Relaxed crystal structures

RaSi7P10 (P1), relaxed in r2SCAN:
{"group": "P1", "cell": {"a": 6.238, "b": 8.198, "c": 8.234, "alpha": 106.83, "beta": 98.69, "gamma": 105.33}, "sites": [["Ra", "1a", -0.0034, 0.0002, -0.0008], ["Si", "1a", 0.0404, 0.8248, 0.4479], ["Si", "1a", 0.2358, 0.586, 0.0883], ["Si", "1a", 0.4134, 0.2996, 0.739], ["Si", "1a", 0.4861, 0.6435, 0.5231], ["Si", "1a", 0.5684, 0.0114, 0.3637], ["Si", "1a", 0.6651, 0.3841, 0.173], ["Si", "1a", 0.9452, 0.4652, 0.6191], ["P", "1a", 0.1014, 0.3593, 0.8176], ["P", "1a", 0.2075, 0.7256, 0.6442], ["P", "1a", 0.2785, 0.0912, 0.4589], ["P", "1a", 0.3542, 0.4347, 0.2542], ["P", "1a", 0.4506, 0.844, 0.0858], ["P", "1a", 0.5451, 0.172, 0.9136], ["P", "1a", 0.6636, 0.5528, 0.7238], ["P", "1a", 0.7545, 0.9064, 0.5557], ["P", "1a", 0.8328, 0.2555, 0.3496], ["P", "1a", 0.9186, 0.638, 0.167]]}

MgSi7P10 (P1), relaxed in r2SCAN:
{"group": "P1", "cell": {"a": 6.25, "b": 8.171, "c": 8.245, "alpha": 107.49, "beta": 98.55, "gamma": 104.76}, "sites": [["Mg", "1a", 0.2617, -0.0426, -0.0724], ["Si", "1a", 0.0325, 0.8314, 0.443], ["Si", "1a", 0.2221, 0.5742, 0.0922], ["Si", "1a", 0.4104, 0.3067, 0.7363], ["Si", "1a", 0.491, 0.6432, 0.5222], ["Si", "1a", 0.5716, 0.0149, 0.372], ["Si", "1a", 0.6696, 0.3877, 0.1806], ["Si", "1a", 0.933, 0.4605, 0.6198], ["P", "1a", 0.0956, 0.3556, 0.8162], ["P", "1a", 0.1919, 0.7151, 0.6264], ["P", "1a", 0.2768, 0.0955, 0.4575], ["P", "1a", 0.3483, 0.4235, 0.2557], ["P", "1a", 0.4715, 0.823, 0.0993], ["P", "1a", 0.5842, 0.1933, 0.9085], ["P", "1a", 0.6634, 0.5623, 0.7324], ["P", "1a", 0.7551, 0.912, 0.5653], ["P", "1a", 0.8369, 0.2517, 0.3494], ["P", "1a", 0.91, 0.6389, 0.1646]]}
